Relaxed structures from a DFT study of Si2Cl6 adsorbed on Si-terminated CoSi2(111)

They can include metastable forms and reference structures, such as a clean host or a free molecule. Learned potentials proposed many of the starting structures, and made any amorphous part.

A slab (Cl6Co36Si74), relaxed in rev-vdW-DF2 with the first 54 atoms held:
116
Lattice="11.3475 0 0 -5.6737 9.8272 0 0 0 30" pbc="T T F"
Si 0 2.184 6
Si 3.783 2.184 6
Si 7.565 2.184 6
Si -1.891 5.46 6
Si 1.891 5.46 6
Si 5.674 5.46 6
Si -3.782 8.735 6
Si 0 8.735 6
Si 3.783 8.735 6
Co 1.891 1.092 6.772
Co 5.674 1.092 6.772
Co 9.456 1.092 6.772
Co 0 4.368 6.772
Co 3.783 4.368 6.772
Co 7.565 4.368 6.772
Co -1.891 7.643 6.772
Co 1.891 7.643 6.772
Co 5.674 7.643 6.772
Si 0 0 7.544
Si 3.783 0 7.544
Si 7.565 0 7.544
Si -1.891 3.276 7.544
Si 1.891 3.276 7.544
Si 5.674 3.276 7.544
Si -3.783 6.552 7.544
Si 0 6.552 7.544
Si 3.783 6.552 7.544
Si 1.891 1.092 9.088
Si 5.674 1.092 9.088
Si 9.456 1.092 9.088
Si 0 4.368 9.088
Si 3.783 4.368 9.088
Si 7.565 4.368 9.088
Si -1.891 7.643 9.088
Si 1.891 7.643 9.088
Si 5.674 7.643 9.088
Co 0 0 9.861
Co 3.783 0 9.861
Co 7.565 0 9.861
Co -1.891 3.276 9.861
Co 1.891 3.276 9.861
Co 5.674 3.276 9.861
Co -3.783 6.552 9.861
Co 0 6.552 9.861
Co 3.783 6.552 9.861
Si 0 2.184 10.633
Si 3.783 2.184 10.633
Si 7.565 2.184 10.633
Si -1.891 5.46 10.633
Si 1.891 5.46 10.633
Si 5.674 5.46 10.633
Si -3.782 8.735 10.633
Si 0 8.735 10.633
Si 3.783 8.735 10.633
Si -1.854 3.256 12.193
Si 1.928 3.256 12.193
Si 5.711 3.255 12.194
Si -3.745 6.531 12.194
Si 0.037 6.532 12.193
Si 3.82 6.53 12.193
Si -5.636 9.806 12.193
Si -1.855 9.805 12.194
Si 1.928 9.805 12.194
Co 0.035 2.166 12.936
Co 3.816 2.164 12.937
Co 7.599 2.165 12.936
Co -1.857 5.442 12.939
Co 1.924 5.442 12.937
Co 5.709 5.442 12.938
Co -3.749 8.715 12.939
Co 0.033 8.716 12.938
Co 3.818 8.715 12.938
Si 1.92 1.076 13.712
Si 5.702 1.076 13.712
Si 9.486 1.076 13.708
Si 0.029 4.353 13.714
Si 3.811 4.352 13.708
Si 7.594 4.352 13.711
Si -1.863 7.628 13.718
Si 1.92 7.628 13.714
Si 5.703 7.627 13.717
Si 0.032 2.168 15.254
Si 3.813 2.167 15.256
Si 7.598 2.168 15.255
Si -1.86 5.446 15.257
Si 1.922 5.446 15.254
Si 5.706 5.444 15.257
Si -3.752 8.717 15.258
Si 0.03 8.719 15.257
Si 3.816 8.716 15.256
Co 1.921 1.076 16.014
Co 5.704 1.078 16.013
Co 9.488 1.076 16.006
Co 0.03 4.354 16.017
Co 3.812 4.354 16.006
Co 7.595 4.353 16.012
Co -1.861 7.629 16.024
Co 1.921 7.628 16.017
Co 5.704 7.627 16.023
Si -1.867 3.264 16.691
Si 1.917 3.266 16.688
Si 5.698 3.263 16.69
Si -3.758 6.537 16.704
Si 0.026 6.54 16.703
Si 3.805 6.537 16.701
Si -5.65 9.817 16.699
Si -1.866 9.817 16.697
Si 1.916 9.815 16.685
Cl 8.178 1.685 19.877
Cl 3.28 2.078 19.855
Cl 0.16 9.141 20.118
Cl 5.62 4.449 20.177
Si 6.56 1.038 20.957
Si 4.883 2.706 20.968
Cl 7.158 0.649 22.875
Cl 4.266 3.054 22.889

A slab (Cl6Co36Si74), relaxed in rev-vdW-DF2 with the first 54 atoms held:
116
Lattice="11.3475 0 0 -5.6737 9.8272 0 0 0 30" pbc="T T F"
Si 0 2.184 6
Si 3.783 2.184 6
Si 7.565 2.184 6
Si -1.891 5.46 6
Si 1.891 5.46 6
Si 5.674 5.46 6
Si -3.782 8.735 6
Si 0 8.735 6
Si 3.783 8.735 6
Co 1.891 1.092 6.772
Co 5.674 1.092 6.772
Co 9.456 1.092 6.772
Co 0 4.368 6.772
Co 3.783 4.368 6.772
Co 7.565 4.368 6.772
Co -1.891 7.643 6.772
Co 1.891 7.643 6.772
Co 5.674 7.643 6.772
Si 0 0 7.544
Si 3.783 0 7.544
Si 7.565 0 7.544
Si -1.891 3.276 7.544
Si 1.891 3.276 7.544
Si 5.674 3.276 7.544
Si -3.783 6.552 7.544
Si 0 6.552 7.544
Si 3.783 6.552 7.544
Si 1.891 1.092 9.088
Si 5.674 1.092 9.088
Si 9.456 1.092 9.088
Si 0 4.368 9.088
Si 3.783 4.368 9.088
Si 7.565 4.368 9.088
Si -1.891 7.643 9.088
Si 1.891 7.643 9.088
Si 5.674 7.643 9.088
Co 0 0 9.861
Co 3.783 0 9.861
Co 7.565 0 9.861
Co -1.891 3.276 9.861
Co 1.891 3.276 9.861
Co 5.674 3.276 9.861
Co -3.783 6.552 9.861
Co 0 6.552 9.861
Co 3.783 6.552 9.861
Si 0 2.184 10.633
Si 3.783 2.184 10.633
Si 7.565 2.184 10.633
Si -1.891 5.46 10.633
Si 1.891 5.46 10.633
Si 5.674 5.46 10.633
Si -3.782 8.735 10.633
Si 0 8.735 10.633
Si 3.783 8.735 10.633
Si -1.855 3.254 12.194
Si 1.928 3.254 12.193
Si 5.712 3.255 12.193
Si -3.745 6.529 12.194
Si 0.036 6.53 12.193
Si 3.819 6.529 12.194
Si -5.637 9.806 12.194
Si -1.854 9.807 12.193
Si 1.928 9.807 12.193
Co 0.033 2.165 12.938
Co 3.817 2.166 12.937
Co 7.599 2.165 12.939
Co -1.857 5.438 12.938
Co 1.924 5.439 12.938
Co 5.708 5.439 12.938
Co -3.748 8.715 12.936
Co 0.034 8.717 12.936
Co 3.816 8.716 12.937
Si 1.92 1.076 13.709
Si 5.702 1.076 13.714
Si 9.485 1.076 13.714
Si 0.028 4.351 13.717
Si 3.811 4.352 13.714
Si 7.594 4.351 13.717
Si -1.862 7.626 13.71
Si 1.92 7.627 13.71
Si 5.702 7.627 13.711
Si 0.03 2.167 15.258
Si 3.813 2.169 15.255
Si 7.596 2.168 15.257
Si -1.86 5.439 15.257
Si 1.919 5.44 15.257
Si 5.705 5.441 15.257
Si -3.751 8.718 15.255
Si 0.031 8.719 15.254
Si 3.812 8.719 15.256
Co 1.92 1.076 16.008
Co 5.703 1.077 16.017
Co 9.485 1.076 16.017
Co 0.029 4.349 16.023
Co 3.811 4.351 16.017
Co 7.594 4.351 16.021
Co -1.861 7.626 16.009
Co 1.919 7.626 16.009
Co 5.703 7.628 16.012
Si -1.869 3.261 16.704
Si 1.916 3.26 16.702
Si 5.696 3.263 16.703
Si -3.76 6.539 16.692
Si 0.023 6.54 16.699
Si 3.807 6.538 16.685
Si -5.65 9.812 16.694
Si -1.868 9.816 16.686
Si 1.915 9.813 16.696
Cl 3.418 8.134 19.902
Cl -3.022 8.496 19.854
Cl 5.755 5.745 20.044
Cl 0.326 1.042 20.244
Si 5.044 7.445 20.944
Si -4.617 9.104 20.99
Cl 4.467 6.996 22.856
Cl -3.989 9.4 22.915

A slab (Cl6Co36Si74), relaxed in rev-vdW-DF2 with the first 54 atoms held:
116
Lattice="11.3475 0 0 -5.6737 9.8272 0 0 0 30" pbc="T T F"
Si 0 2.184 6
Si 3.783 2.184 6
Si 7.565 2.184 6
Si -1.891 5.46 6
Si 1.891 5.46 6
Si 5.674 5.46 6
Si -3.782 8.735 6
Si 0 8.735 6
Si 3.783 8.735 6
Co 1.891 1.092 6.772
Co 5.674 1.092 6.772
Co 9.456 1.092 6.772
Co 0 4.368 6.772
Co 3.783 4.368 6.772
Co 7.565 4.368 6.772
Co -1.891 7.643 6.772
Co 1.891 7.643 6.772
Co 5.674 7.643 6.772
Si 0 0 7.544
Si 3.783 0 7.544
Si 7.565 0 7.544
Si -1.891 3.276 7.544
Si 1.891 3.276 7.544
Si 5.674 3.276 7.544
Si -3.783 6.552 7.544
Si 0 6.552 7.544
Si 3.783 6.552 7.544
Si 1.891 1.092 9.088
Si 5.674 1.092 9.088
Si 9.456 1.092 9.088
Si 0 4.368 9.088
Si 3.783 4.368 9.088
Si 7.565 4.368 9.088
Si -1.891 7.643 9.088
Si 1.891 7.643 9.088
Si 5.674 7.643 9.088
Co 0 0 9.861
Co 3.783 0 9.861
Co 7.565 0 9.861
Co -1.891 3.276 9.861
Co 1.891 3.276 9.861
Co 5.674 3.276 9.861
Co -3.783 6.552 9.861
Co 0 6.552 9.861
Co 3.783 6.552 9.861
Si 0 2.184 10.633
Si 3.783 2.184 10.633
Si 7.565 2.184 10.633
Si -1.891 5.46 10.633
Si 1.891 5.46 10.633
Si 5.674 5.46 10.633
Si -3.782 8.735 10.633
Si 0 8.735 10.633
Si 3.783 8.735 10.633
Si -1.854 3.254 12.194
Si 1.927 3.254 12.193
Si 5.71 3.255 12.193
Si -3.746 6.53 12.193
Si 0.036 6.53 12.193
Si 3.82 6.531 12.194
Si -5.638 9.807 12.193
Si -1.856 9.806 12.193
Si 1.928 9.808 12.194
Co 0.032 2.164 12.939
Co 3.815 2.164 12.936
Co 7.599 2.166 12.939
Co -1.858 5.439 12.938
Co 1.925 5.44 12.937
Co 5.709 5.44 12.938
Co -3.751 8.716 12.937
Co 0.033 8.717 12.936
Co 3.816 8.717 12.938
Si 1.919 1.075 13.714
Si 5.702 1.076 13.711
Si 9.484 1.076 13.717
Si 0.028 4.351 13.713
Si 3.811 4.351 13.709
Si 7.593 4.351 13.717
Si -1.864 7.627 13.709
Si 1.919 7.627 13.711
Si 5.701 7.627 13.714
Si 0.028 2.166 15.257
Si 3.812 2.166 15.254
Si 7.596 2.169 15.258
Si -1.862 5.441 15.257
Si 1.92 5.441 15.255
Si 5.707 5.441 15.256
Si -3.755 8.717 15.254
Si 0.029 8.719 15.255
Si 3.812 8.719 15.256
Co 1.918 1.075 16.017
Co 5.702 1.077 16.012
Co 9.484 1.075 16.023
Co 0.028 4.351 16.015
Co 3.812 4.35 16.008
Co 7.594 4.352 16.023
Co -1.864 7.627 16.007
Co 1.918 7.627 16.013
Co 5.702 7.627 16.017
Si -1.867 3.263 16.704
Si 1.914 3.262 16.693
Si 5.695 3.262 16.699
Si -3.759 6.541 16.701
Si 0.023 6.539 16.692
Si 3.805 6.538 16.684
Si -5.651 9.812 16.703
Si -1.87 9.812 16.687
Si 1.913 9.812 16.694
Cl -0.143 9.354 19.849
Cl 2.607 5.282 19.884
Cl 3.522 8.494 20.074
Cl -1.052 6.156 20.218
Si 2.389 7.023 20.945
Si 0.112 7.663 20.979
Cl 3.047 6.718 22.86
Cl -0.47 8.052 22.902

A slab (Cl6Co36Si74), relaxed in rev-vdW-DF2 with the first 54 atoms held:
116
Lattice="11.3475 0 0 -5.6737 9.8272 0 0 0 30" pbc="T T F"
Si 0 2.184 6
Si 3.783 2.184 6
Si 7.565 2.184 6
Si -1.891 5.46 6
Si 1.891 5.46 6
Si 5.674 5.46 6
Si -3.782 8.735 6
Si 0 8.735 6
Si 3.783 8.735 6
Co 1.891 1.092 6.772
Co 5.674 1.092 6.772
Co 9.456 1.092 6.772
Co 0 4.368 6.772
Co 3.783 4.368 6.772
Co 7.565 4.368 6.772
Co -1.891 7.643 6.772
Co 1.891 7.643 6.772
Co 5.674 7.643 6.772
Si 0 0 7.544
Si 3.783 0 7.544
Si 7.565 0 7.544
Si -1.891 3.276 7.544
Si 1.891 3.276 7.544
Si 5.674 3.276 7.544
Si -3.783 6.552 7.544
Si 0 6.552 7.544
Si 3.783 6.552 7.544
Si 1.891 1.092 9.088
Si 5.674 1.092 9.088
Si 9.456 1.092 9.088
Si 0 4.368 9.088
Si 3.783 4.368 9.088
Si 7.565 4.368 9.088
Si -1.891 7.643 9.088
Si 1.891 7.643 9.088
Si 5.674 7.643 9.088
Co 0 0 9.861
Co 3.783 0 9.861
Co 7.565 0 9.861
Co -1.891 3.276 9.861
Co 1.891 3.276 9.861
Co 5.674 3.276 9.861
Co -3.783 6.552 9.861
Co 0 6.552 9.861
Co 3.783 6.552 9.861
Si 0 2.184 10.633
Si 3.783 2.184 10.633
Si 7.565 2.184 10.633
Si -1.891 5.46 10.633
Si 1.891 5.46 10.633
Si 5.674 5.46 10.633
Si -3.782 8.735 10.633
Si 0 8.735 10.633
Si 3.783 8.735 10.633
Si -1.854 3.254 12.193
Si 1.928 3.255 12.193
Si 5.709 3.256 12.194
Si -3.747 6.53 12.193
Si 0.037 6.529 12.193
Si 3.818 6.53 12.194
Si -5.638 9.806 12.193
Si -1.856 9.806 12.194
Si 1.927 9.806 12.193
Co 0.034 2.165 12.937
Co 3.815 2.165 12.938
Co 7.598 2.166 12.936
Co -1.857 5.439 12.937
Co 1.925 5.439 12.939
Co 5.706 5.441 12.939
Co -3.752 8.715 12.938
Co 0.033 8.715 12.937
Co 3.815 8.715 12.938
Si 1.919 1.075 13.713
Si 5.701 1.076 13.711
Si 9.484 1.076 13.709
Si 0.028 4.351 13.714
Si 3.81 4.351 13.717
Si 7.592 4.352 13.712
Si -1.864 7.627 13.709
Si 1.919 7.627 13.713
Si 5.701 7.627 13.717
Si 0.031 2.166 15.255
Si 3.811 2.168 15.256
Si 7.594 2.167 15.255
Si -1.862 5.441 15.254
Si 1.921 5.441 15.258
Si 5.701 5.444 15.258
Si -3.757 8.716 15.256
Si 0.029 8.716 15.255
Si 3.812 8.716 15.258
Co 1.919 1.075 16.017
Co 5.702 1.075 16.012
Co 9.484 1.075 16.008
Co 0.028 4.35 16.018
Co 3.81 4.35 16.022
Co 7.592 4.352 16.013
Co -1.866 7.625 16.008
Co 1.918 7.626 16.015
Co 5.7 7.627 16.023
Si -1.868 3.26 16.688
Si 1.913 3.261 16.703
Si 5.696 3.26 16.694
Si -3.759 6.537 16.699
Si 0.021 6.538 16.695
Si 3.803 6.538 16.704
Si -5.653 9.816 16.702
Si -1.869 9.814 16.683
Si 1.912 9.815 16.691
Cl 7.769 2.762 19.864
Cl -0.844 8.621 19.924
Cl 4.071 2.049 20.037
Cl 2.846 9.346 20.205
Si 5.126 0.546 20.947
Si 7.432 1.075 20.98
Cl 4.443 0.318 22.864
Cl 8.037 1.416 22.906
